Relaxed structures from a DFT study of interstitial H near the interface of SiO2 on the polar faces of 4H-SiC

They can include metastable forms and reference structures, such as a clean host or a free molecule. Learned potentials proposed many of the starting structures, and made any amorphous part.

A periodic cell (C182H17O126Si240, charge -1), relaxed in HSE06:
565
Lattice="10.6704 11.089 0 -11.524 11.089 0 -0.8096 0.6209 25.9901" pbc="T T T"
C 3.64 15.713 0.515
C 4.066 4.659 0.552
C -7.914 7.636 0.633
C 0.949 5.291 0.734
C -4.939 6.856 0.712
C 6.189 6.879 0.68
C 3.114 7.595 0.738
C -2.824 9.034 0.715
C 8.314 9.057 0.72
C -3.536 12.138 0.747
C -6.562 12.74 0.688
C 4.517 12.704 0.658
C 0.574 16.383 0.733
C 1.912 2.399 0.789
C -1.081 3.045 0.823
C -1.923 6.064 0.835
C -5.777 9.824 0.803
C 5.321 9.803 0.786
C 2.344 10.509 0.774
C -8.747 10.587 0.774
C -0.65 11.186 0.781
C 10.462 11.221 0.79
C 7.55 12.117 0.766
C 1.483 13.449 0.766
C -1.483 14.137 0.8
C -4.465 14.992 0.792
C 6.611 14.966 0.796
C -2.308 17.147 0.832
C -0.22 19.387 0.818
C 0.172 8.289 0.867
Si 2.753 5.818 1.233
Si -7.863 14.024 1.247
Si 3.216 13.973 1.24
Si 2.344 16.946 1.181
Si -6.21 8.093 1.341
Si 4.874 8.064 1.309
Si -9.18 8.839 1.347
Si -4.051 10.335 1.289
Si 7.049 10.313 1.287
Si -5.781 16.232 1.273
Si 5.316 16.211 1.302
Si -3.648 18.42 1.338
Si 0.613 3.576 1.405
Si -2.356 4.313 1.415
Si -3.244 7.323 1.363
Si 1.885 8.8 1.419
Si -1.117 9.498 1.405
Si 4.05 11.018 1.371
Si -7.036 11.068 1.379
Si 1.061 11.723 1.375
Si -10.031 11.772 1.403
Si 6.179 13.25 1.365
Si -4.905 13.283 1.362
Si 0.205 14.659 1.392
Si -2.77 15.407 1.407
Si -0.627 17.675 1.443
Si -1.513 20.605 1.391
Si -0.23 6.578 1.458
Si 9.221 12.448 1.525
Si -1.867 12.45 1.508
C 2.34 16.934 3.133
C 2.741 5.829 3.176
C -3.219 7.32 3.247
C -6.209 8.074 3.226
C 4.883 8.063 3.214
C -9.176 8.812 3.239
C -4.053 10.316 3.208
C 7.042 10.305 3.205
C -7.891 13.99 3.188
C 3.205 13.981 3.169
C -5.78 16.208 3.199
C 5.309 16.197 3.204
C -3.629 18.409 3.232
C 0.626 3.605 3.286
C -2.358 4.352 3.284
C -0.221 6.564 3.313
C 1.901 8.802 3.289
C -1.098 9.523 3.285
C -7.046 11.041 3.261
C 4.045 11.026 3.252
C 1.057 11.747 3.264
C -10.038 11.762 3.282
C -1.906 12.475 3.345
C -4.909 13.245 3.253
C 6.174 13.233 3.251
C 0.21 14.694 3.271
C -2.771 15.442 3.279
C -0.628 17.661 3.298
C -1.505 20.615 3.273
C 9.185 12.472 3.357
Si 2.349 4.116 3.848
Si 4.455 6.334 3.826
Si -4.498 8.576 3.844
Si 6.597 8.561 3.831
Si -6.2 14.485 3.845
Si 4.891 14.471 3.848
Si 1.929 15.213 3.823
Si 4.033 17.432 3.828
Si 0.221 1.893 3.935
Si -0.647 4.838 3.908
Si -3.654 5.594 3.862
Si 1.497 7.062 3.88
Si -1.513 7.802 3.901
Si -7.477 9.313 3.871
Si 3.616 9.296 3.876
Si 0.62 10.026 3.902
Si 8.734 10.744 3.908
Si -2.365 10.753 3.913
Si -5.341 11.526 3.871
Si 5.752 11.509 3.869
Si -8.322 12.275 3.87
Si 2.769 12.259 3.86
Si -0.2 12.98 3.922
Si -3.211 13.723 3.899
Si 7.878 13.716 3.902
Si -1.064 15.932 3.894
Si -4.076 16.685 3.851
Si 1.086 18.166 3.853
Si -1.929 18.894 3.887
Si 0.207 21.12 3.889
C 4.458 6.342 5.736
C -4.502 8.567 5.744
C 6.595 8.561 5.736
C 4.892 14.468 5.749
C 1.927 15.214 5.736
C -4.072 16.686 5.748
C 4.035 17.433 5.732
C 0.207 1.894 5.809
C 2.347 4.119 5.756
C -0.651 4.845 5.785
C -3.651 5.595 5.754
C 1.494 7.07 5.771
C -1.51 7.806 5.783
C -7.481 9.305 5.766
C 3.615 9.3 5.771
C 0.623 10.032 5.792
C -2.369 10.756 5.792
C 8.729 10.75 5.788
C -5.346 11.508 5.764
C 5.748 11.502 5.761
C -8.331 12.262 5.773
C 2.764 12.259 5.764
C -0.216 12.985 5.799
C -3.216 13.721 5.78
C 7.874 13.717 5.781
C -6.202 14.472 5.751
C -1.07 15.938 5.774
C 1.078 18.164 5.75
C -1.93 18.896 5.772
C 0.204 21.118 5.783
Si 0.645 3.625 6.391
Si -2.366 4.358 6.378
Si 2.769 5.84 6.389
Si -0.214 6.576 6.381
Si -3.23 7.328 6.367
Si -6.206 8.068 6.373
Si 4.891 8.063 6.372
Si -9.181 8.799 6.391
Si 1.912 8.796 6.395
Si -1.084 9.531 6.407
Si -4.077 10.28 6.401
Si 7.02 10.272 6.396
Si -7.052 11.027 6.394
Si 4.043 11.022 6.393
Si -10.033 11.757 6.408
Si 1.062 11.757 6.409
Si -1.937 12.485 6.389
Si 9.157 12.48 6.389
Si -4.93 13.229 6.38
Si 6.163 13.222 6.38
Si -7.901 13.981 6.393
Si 3.193 13.979 6.387
Si 0.223 14.717 6.379
Si -2.788 15.452 6.371
Si -5.786 16.201 6.359
Si 5.307 16.199 6.362
Si 2.344 16.933 6.382
Si -0.634 17.668 6.368
Si -3.652 18.415 6.359
Si -1.505 20.618 6.4
C -3.234 7.333 8.242
C -5.792 16.203 8.245
C 5.302 16.2 8.246
C -0.633 17.672 8.246
C -3.658 18.423 8.237
C 0.647 3.627 8.266
C -2.365 4.357 8.255
C 2.764 5.842 8.287
C -0.211 6.581 8.255
C -6.207 8.064 8.268
C 4.891 8.064 8.268
C -9.185 8.798 8.282
C 1.91 8.798 8.285
C -1.084 9.535 8.29
C -4.08 10.281 8.292
C 7.017 10.279 8.289
C -7.057 11.021 8.291
C 4.038 11.021 8.29
C -10.04 11.759 8.297
C 1.057 11.761 8.297
C -1.941 12.481 8.261
C 9.152 12.478 8.261
C -4.938 13.217 8.263
C 6.156 13.214 8.263
C -7.904 13.974 8.291
C 3.19 13.974 8.287
C 0.223 14.718 8.258
C -2.787 15.448 8.251
C 2.337 16.931 8.28
C -1.508 20.624 8.285
Si -1.055 3.104 8.85
Si -1.933 6.115 8.827
Si -1.479 14.196 8.847
Si -4.528 14.948 8.834
Si 6.566 14.945 8.836
Si -2.357 17.206 8.822
Si 1.056 5.346 8.912
Si -4.931 6.831 8.889
Si -7.905 7.566 8.915
Si 3.193 7.567 8.916
Si 0.201 8.301 8.904
Si -2.799 9.046 8.906
Si -5.785 9.784 8.922
Si 5.311 9.783 8.922
Si -8.76 10.523 8.916
Si 2.335 10.523 8.917
Si -11.758 11.266 8.908
Si -0.661 11.267 8.909
Si -3.645 12.009 8.916
Si 7.449 12.005 8.916
Si -6.635 12.741 8.941
Si 4.458 12.74 8.941
Si -9.609 13.49 8.925
Si 1.487 13.491 8.925
Si -7.484 15.698 8.917
Si 3.609 15.697 8.917
Si 0.63 16.436 8.908
Si -5.355 17.921 8.887
Si -0.225 19.39 8.9
Si -3.224 20.135 8.902
C -1.047 3.092 10.708
C -1.936 6.12 10.674
C -1.47 14.183 10.707
C -4.54 14.938 10.684
C 6.554 14.935 10.686
C -2.36 17.211 10.67
C 1.051 5.343 10.818
C -4.933 6.829 10.784
C -7.904 7.567 10.819
C 3.194 7.57 10.819
C 0.194 8.295 10.792
C -2.803 9.045 10.799
C -5.788 9.784 10.825
C 5.308 9.784 10.826
C -8.768 10.524 10.803
C 2.326 10.524 10.804
C -11.765 11.274 10.798
C -0.668 11.275 10.799
C -3.645 12.013 10.825
C 7.45 12.011 10.826
C -9.614 13.498 10.828
C 1.481 13.499 10.83
C -7.483 15.698 10.822
C 3.611 15.697 10.823
C 0.625 16.431 10.817
C -5.357 17.92 10.784
C -0.232 19.384 10.79
C -3.228 20.135 10.796
C -6.642 12.738 10.868
C 4.452 12.738 10.87
Si -2.367 4.353 11.089
Si -2.791 15.444 11.088
Si 0.602 3.62 11.448
Si -5.327 5.092 11.386
Si 2.765 5.845 11.443
Si -0.259 6.561 11.394
Si -3.217 7.299 11.385
Si -9.201 8.8 11.415
Si 1.897 8.8 11.417
Si -1.085 9.542 11.393
Si -4.079 10.282 11.437
Si 7.019 10.28 11.438
Si -10.052 11.765 11.403
Si 1.044 11.765 11.406
Si -4.918 13.255 11.449
Si -5.752 16.183 11.386
Si 2.336 16.932 11.449
Si -0.685 17.651 11.393
Si -3.642 18.388 11.384
Si -1.511 20.631 11.392
Si -1.512 1.425 11.451
Si -6.198 8.06 11.46
Si 4.9 8.061 11.462
Si -7.075 10.998 11.479
Si 4.019 10.997 11.479
Si -1.937 12.516 11.45
Si 6.177 13.252 11.451
Si -7.921 13.99 11.494
Si 3.172 13.99 11.499
Si 0.176 14.711 11.453
C -2.363 4.336 12.811
C -2.788 15.428 12.811
C -5.284 5.08 13.266
C 2.782 5.861 13.34
C -0.291 6.53 13.294
C -3.201 7.268 13.279
C -9.223 8.797 13.288
C 1.873 8.795 13.291
C -1.085 9.558 13.26
C -4.083 10.283 13.324
C 7.015 10.279 13.326
C -10.051 11.766 13.259
C 1.044 11.766 13.263
C -5.709 16.172 13.266
C -0.716 17.62 13.293
C -3.626 18.357 13.279
C -1.511 20.646 13.261
C -1.519 1.451 13.426
C 0.558 3.624 13.392
C -6.184 8.055 13.4
C 4.914 8.055 13.403
C -7.081 10.981 13.401
C 4.011 10.978 13.399
C -1.945 12.543 13.424
C -4.906 13.27 13.382
C 6.189 13.264 13.384
C 0.132 14.714 13.404
C 2.353 16.948 13.352
C -7.944 14.01 13.452
C 3.15 14.01 13.462
Si -0.907 4.79 13.835
Si -3.462 5.435 13.787
Si -1.507 7.814 13.841
Si -1.334 15.881 13.839
Si -3.889 16.525 13.787
Si -1.932 18.903 13.842
Si -2.745 2.88 13.871
Si -6.549 6.298 13.914
Si 4.548 6.298 13.914
Si 1.418 7.069 13.885
Si -4.441 8.527 13.95
Si -10.484 10.047 13.878
Si 0.612 10.045 13.88
Si -2.373 10.777 13.92
Si 8.724 10.773 13.925
Si -3.172 13.971 13.869
Si 0.99 18.161 13.887
Si 0.221 1.874 13.981
Si 2.243 4.196 14.009
Si 6.659 8.525 13.954
Si -7.548 9.216 14.03
Si 3.549 9.212 14.035
Si -5.36 11.522 13.966
Si 5.732 11.514 13.962
Si -8.368 12.237 13.956
Si 2.727 12.234 13.961
Si -0.207 12.961 13.989
Si -6.181 14.507 13.958
Si 4.916 14.503 13.957
Si 1.812 15.287 14.035
C -2.378 4.405 15.126
C -2.807 15.496 15.127
H 1.261 7.139 15.331
H 0.829 18.234 15.334
O -6.322 6.164 15.543
O 4.769 6.163 15.544
O -1.57 7.948 15.47
O -10.437 10.219 15.522
O 0.66 10.212 15.524
O -2.371 10.518 15.549
O -1.991 19.032 15.472
O 0.424 1.665 15.64
O 1.98 4.495 15.611
O -4.12 8.566 15.579
O 6.984 8.557 15.584
O -7.784 8.941 15.646
O 8.727 10.508 15.555
O -5.475 11.546 15.582
O 5.595 11.51 15.576
O -8.581 12.117 15.585
O 2.512 12.113 15.591
O -0.009 12.744 15.649
O -6.031 14.725 15.589
O 5.071 14.72 15.587
O 1.542 15.582 15.648
O 3.315 8.932 15.654
Si -2.626 9.009 16.11
Si -3.047 20.088 16.121
H -2.393 4.446 16.211
Si -10.006 11.637 16.212
Si 1.088 11.629 16.219
H -2.824 15.536 16.212
Si -6.375 16.005 16.518
Si 4.732 16.004 16.509
H -0.727 1.796 17.037
Si 2.356 5.133 17.054
O 2.41 6.748 17.084
Si 3.047 8.243 17.115
Si -8.053 8.256 17.107
Si 5.75 11.828 17.137
Si -5.347 11.866 17.147
H -1.157 12.859 17.077
Si 1.948 16.232 17.084
O 1.995 17.845 17.08
O -4.109 12.88 17.333
O 6.98 12.856 17.283
O -7.692 15.662 17.388
O 3.424 15.659 17.389
O -4.865 5.286 17.648
O -2.384 8.962 17.677
O 4.423 12.545 17.742
O -6.681 12.592 17.724
O -5.3 16.375 17.657
O -2.797 20.031 17.689
O -6.612 8.212 17.814
O 4.493 8.192 17.821
O -9.893 11.5 17.813
O 1.2 11.486 17.82
O -1.119 1.561 17.887
O -5.091 10.435 17.873
O 6.024 10.404 17.866
O -1.539 12.642 17.936
O -9.059 9.103 18.048
O 2.044 9.093 18.059
O 1.4 4.539 18.206
Si 8.139 13.24 18.339
O 1.054 15.692 18.316
Si -2.943 13.259 18.384
O -2.458 3.773 18.469
O -2.831 14.88 18.502
O -2.221 6.484 18.65
Si -5.569 9.098 18.654
Si 5.54 9.076 18.66
O -2.613 17.571 18.711
Si -2.764 7.991 18.904
Si -9.644 10.326 18.933
Si 1.447 10.312 18.942
Si -3.165 19.079 18.936
O -4.37 8.086 19.023
O -4.775 19.17 19.048
Si -7.043 13.337 19.124
Si 4.087 13.304 19.138
Si -5.269 5.039 19.239
O -8.607 13.713 19.245
O 2.528 13.703 19.262
Si -5.694 16.146 19.255
Si -2.464 5.078 19.431
O -6.119 14.604 19.415
O 5.018 14.572 19.401
Si -2.865 16.165 19.488
Si 1.766 3.708 19.563
Si 1.434 14.816 19.642
O -0.382 21.107 19.645
O 0.039 10.008 19.66
O 7.72 12.51 19.72
H 4.347 17.02 19.711
H -6.727 17.062 19.726
O -3.366 12.574 19.785
O -6.255 9.583 20.019
O 4.847 9.571 20.018
O 0.429 2.97 20.104
O -3.924 5.238 20.112
O -4.342 16.313 20.128
O -2.108 8.593 20.228
O 2.484 10.65 20.162
O -8.612 10.659 20.156
O 0.079 14.119 20.18
O -6.621 12.28 20.258
O 4.487 12.259 20.29
O -2.498 19.683 20.259
O -1.352 4.861 20.564
O 2.238 4.747 20.716
Si -7.068 10.8 20.683
Si 4.026 10.774 20.694
O -1.776 15.944 20.652
Si -1.059 9.671 20.799
Si -1.452 20.777 20.809
O 1.997 15.763 20.858
Si -0.593 3.585 21.217
Si 8.21 12.237 21.23
O -1.884 10.973 21.291
O 9.234 10.984 21.284
Si -2.864 12.264 21.283
Si -0.957 14.702 21.295
O -1.648 2.471 21.683
O -1.976 13.546 21.741
O 0.639 17.812 21.757
O 1.062 6.704 22.008
O -0.343 8.949 22.046
O 6.893 11.997 22.146
O -0.687 20.107 22.066
Si 1.589 5.17 22.153
O -6.603 10.758 22.233
O -4.185 12.055 22.207
Si 1.23 16.357 22.166
O 4.479 10.712 22.251
O 0.305 4.182 22.416
O -0.012 15.328 22.474
Si 0.011 7.601 22.843
Si -0.221 18.742 22.769
Si 5.642 11.518 23.071
Si -5.489 11.598 23.086
O -1.3 6.685 23.16
O -1.51 17.868 23.241
O 2.596 4.957 23.341
O 2.115 16.611 23.495
O -6.274 12.768 23.837
O 4.898 12.697 23.866
O 0.737 19.069 24.035
O -2.6 15.501 24.1
O -2.364 4.442 24.164
O 3.546 14.726 24.233
O -6.334 17.219 24.218
O -1.307 2.074 24.341
O -6.034 5.964 24.335
O 0.608 8.037 24.28
O -7.16 8.178 24.277
O -4.443 8.266 24.301
H 4.653 8.698 24.257
O 6.24 10.621 24.259
O -4.938 10.686 24.294
O 2.347 12.404 24.343
O -1.692 13.085 24.347
O -4.528 19.312 24.341
O 3.001 7.054 24.39
O 2.396 9.796 24.396
O -8.665 10.17 24.366
O -2.383 10.372 24.358
O 0.056 11.156 24.371
O -11.017 11.348 24.35
O -8.818 12.775 24.401
O -2.717 21.523 24.364
Si 3.653 5.45 24.531
Si -1.578 5.844 24.502
O -7.189 14.999 24.495
Si -1.868 16.921 24.496
Si 3.232 16.236 24.615
Si -5.785 7.5 24.834
Si 5.5 7.62 24.766
Si -8.64 8.607 24.775
Si -3.796 9.695 24.846
Si 7.429 9.705 24.847
Si 3.678 13.229 24.762
Si -7.38 13.468 24.785
Si 2.11 8.252 24.881
Si 1.579 11.103 24.911
Si -9.515 11.414 24.921
Si -1.409 11.585 24.909
Si 9.708 11.685 24.916
Si -2.302 3.109 25.095
Si -2.669 14.179 25.064
O -0.159 5.628 25.312
O -0.448 16.735 25.307
O -2.576 6.765 25.393
O -4.019 13.206 25.358
O 7.052 13.189 25.383
O -2.903 17.756 25.404
H 1.024 3.036 25.685
H -4.828 4.489 25.692
H 4.482 10.422 25.683
H -6.617 10.468 25.701
H 0.592 14.075 25.661
H -5.269 15.601 25.686
H -1.052 19.968 25.714
H -0.639 8.867 25.765
